Relaxed surfaces of VAl12 (P63/m)

Miller indices refer to the conventional cell with roughly a = 10.0 Å, c = 4.7 Å. A slab's termination, or an adsorbate's site, needn't be the most stable one. Unless it was free, the lattice is the bulk crystal's, which may come from another functional.

A (0001) slab (48 Al and 4 V atoms, net moment 6.7 μB), relaxed in RPBE:
52
Lattice="10.363 0 0 -5.1815 8.9746 0 0 0 21.491" pbc="T T F"
Al 3.985 1.929 7.233
Al 6.699 2.487 7.233
Al -0.871 3.307 7.23
Al 1.884 3.931 7.158
Al 4.86 4.559 7.233
Al -2.719 5.377 7.158
Al 2.753 6.567 7.23
Al -1.882 8.076 7.23
Al 0.835 8.641 7.158
Al 8.776 0.449 7.33
Al 1.183 1.15 7.33
V 0 5.983 7.346
Al 5.586 7.376 7.33
Al 0.364 4.393 9.548
Al -1.559 6.463 9.548
Al 1.195 7.094 9.548
Al 4.345 0.418 9.578
Al 7.051 0.877 9.602
Al -0.462 1.63 9.617
Al 2.416 2.43 9.602
Al 7.829 3.555 9.578
Al 3.37 5.003 9.578
Al 6.078 5.668 9.602
Al 4.001 7.76 9.617
Al -3.539 8.559 9.617
V 5.181 2.992 9.721
V 0 5.983 11.77
Al 8.72 0.415 11.874
Al 1.181 1.215 11.874
Al 3.986 1.881 11.944
Al 6.741 2.512 11.944
Al -0.896 3.307 11.889
Al 1.811 3.972 11.913
Al 4.817 4.582 11.944
Al -2.647 5.42 11.913
Al 2.766 6.545 11.889
Al 5.643 7.344 11.874
Al -1.869 8.097 11.889
Al 0.836 8.557 11.913
V 5.181 2.992 14.146
Al -0.405 1.599 14.161
Al 3.999 7.825 14.161
Al -3.594 8.525 14.161
Al 4.347 0.334 14.333
Al 7.063 0.899 14.261
Al 2.428 2.408 14.261
Al 7.901 3.597 14.333
Al 0.322 4.416 14.258
Al 3.297 5.043 14.333
Al 6.053 5.668 14.261
Al -1.518 6.488 14.258
Al 1.196 7.045 14.258

A (0001) slab with N added as an adsorbate (48 Al, 1 N and 4 V atoms, net moment 7 μB), relaxed in RPBE with the first 26 atoms held:
53
Lattice="10.363 0 0 -5.1815 8.9746 0 0 0 21.491" pbc="T T F"
Al 1.884 3.931 5.908
Al -2.719 5.377 5.908
Al 0.835 8.641 5.908
Al 3.985 1.929 5.983
Al 6.699 2.487 5.983
Al -0.871 3.307 5.98
Al 4.86 4.559 5.983
Al 2.753 6.567 5.98
Al -1.882 8.076 5.98
Al 8.776 0.449 6.08
Al 1.183 1.15 6.08
V 0 5.983 6.096
Al 5.586 7.376 6.08
Al 4.345 0.418 8.328
Al 7.829 3.555 8.328
Al 0.364 4.393 8.298
Al 3.37 5.003 8.328
Al -1.559 6.463 8.298
Al 1.195 7.094 8.298
Al 7.051 0.877 8.352
Al -0.462 1.63 8.367
Al 2.416 2.43 8.352
Al 6.078 5.668 8.352
Al 4.001 7.76 8.367
Al -3.539 8.559 8.367
V 5.181 2.992 8.471
V -0.024 5.959 10.549
Al 8.703 0.442 10.635
Al 1.151 1.239 10.627
Al -0.894 3.291 10.605
Al 5.621 7.352 10.631
Al -1.905 8.106 10.603
Al 4.003 1.862 10.68
Al 6.762 2.536 10.718
Al 1.806 3.956 10.665
Al 4.804 4.588 10.712
Al -2.668 5.384 10.673
Al 2.753 6.545 10.652
Al 0.811 8.547 10.666
V 5.174 2.964 12.872
Al -1.584 6.609 12.935
Al 3.964 7.794 12.926
Al -3.644 8.56 12.902
Al 6.95 0.799 13.006
Al -0.424 1.509 12.973
Al 2.489 2.408 12.97
Al 0.379 4.43 12.971
Al 6.038 5.642 13.037
Al 1.163 7.014 13.009
Al 4.288 0.341 13.118
Al 3.269 5.015 13.122
Al 7.685 3.498 13.371
N -0.879 3.196 13.599

A (0001) slab with N added as an adsorbate (48 Al, 1 N and 4 V atoms, net moment 6.7 μB), relaxed in RPBE with the first 26 atoms held:
53
Lattice="10.363 0 0 -5.1815 8.9746 0 0 0 21.491" pbc="T T F"
Al 1.884 3.931 5.908
Al -2.719 5.377 5.908
Al 0.835 8.641 5.908
Al 3.985 1.929 5.983
Al 6.699 2.487 5.983
Al -0.871 3.307 5.98
Al 4.86 4.559 5.983
Al 2.753 6.567 5.98
Al -1.882 8.076 5.98
Al 8.776 0.449 6.08
Al 1.183 1.15 6.08
V 0 5.983 6.096
Al 5.586 7.376 6.08
Al 4.345 0.418 8.328
Al 7.829 3.555 8.328
Al 0.364 4.393 8.298
Al 3.37 5.003 8.328
Al -1.559 6.463 8.298
Al 1.195 7.094 8.298
Al 7.051 0.877 8.352
Al -0.462 1.63 8.367
Al 2.416 2.43 8.352
Al 6.078 5.668 8.352
Al 4.001 7.76 8.367
Al -3.539 8.559 8.367
V 5.181 2.992 8.471
V -0.013 6.028 10.524
Al 8.756 0.432 10.605
Al -0.867 3.313 10.642
Al 2.75 6.544 10.631
Al 5.591 7.328 10.595
Al -1.884 8.107 10.635
Al 3.997 1.878 10.689
Al 6.757 2.518 10.698
Al 1.812 3.974 10.676
Al 4.812 4.576 10.697
Al -2.654 5.399 10.669
Al 0.846 8.598 10.657
Al 1.206 1.209 10.83
N 1.233 1.121 12.923
Al -0.584 1.652 12.939
V 5.206 2.963 12.896
Al 3.905 7.768 12.895
Al -3.584 8.239 12.912
Al 0.343 4.488 12.985
Al 6.006 5.606 13.042
Al -1.493 6.494 12.992
Al 1.205 7.079 12.99
Al 4.502 0.304 13.083
Al 7.131 0.94 13.055
Al 2.584 2.441 13.093
Al 7.908 3.652 13.106
Al 3.262 5.003 13.087

A (0001) slab with N added as an adsorbate (48 Al, 1 N and 4 V atoms, net moment 7.1 μB), relaxed in RPBE with the first 26 atoms held:
53
Lattice="10.363 0 0 -5.1815 8.9746 0 0 0 21.491" pbc="T T F"
Al 1.884 3.931 5.908
Al -2.719 5.377 5.908
Al 0.835 8.641 5.908
Al 3.985 1.929 5.983
Al 6.699 2.487 5.983
Al -0.871 3.307 5.98
Al 4.86 4.559 5.983
Al 2.753 6.567 5.98
Al -1.882 8.076 5.98
Al 8.776 0.449 6.08
Al 1.183 1.15 6.08
V 0 5.983 6.096
Al 5.586 7.376 6.08
Al 4.345 0.418 8.328
Al 7.829 3.555 8.328
Al 0.364 4.393 8.298
Al 3.37 5.003 8.328
Al -1.559 6.463 8.298
Al 1.195 7.094 8.298
Al 7.051 0.877 8.352
Al -0.462 1.63 8.367
Al 2.416 2.43 8.352
Al 6.078 5.668 8.352
Al 4.001 7.76 8.367
Al -3.539 8.559 8.367
V 5.181 2.992 8.471
V -0.047 5.96 10.538
Al 8.73 0.398 10.598
Al 1.201 1.188 10.62
Al -0.889 3.269 10.623
Al 2.744 6.524 10.63
Al 5.661 7.355 10.626
Al 0.808 8.536 10.648
Al 3.974 1.908 10.679
Al 6.749 2.488 10.676
Al 1.8 3.958 10.675
Al 4.853 4.622 10.723
Al -2.675 5.395 10.659
Al -1.894 8.089 10.669
Al -0.36 1.526 12.893
V 5.218 2.993 12.864
Al 3.943 7.796 12.857
Al 4.369 0.368 13.032
Al 7.067 0.85 12.995
Al 2.453 2.38 13.036
Al 0.303 4.368 13.014
Al 1.191 7.024 12.997
Al -3.557 8.472 13.048
Al 7.932 3.483 13.05
Al 3.286 5.026 13.101
Al -1.457 6.48 13.093
Al 5.983 5.531 13.355
N -3.144 6.82 13.805
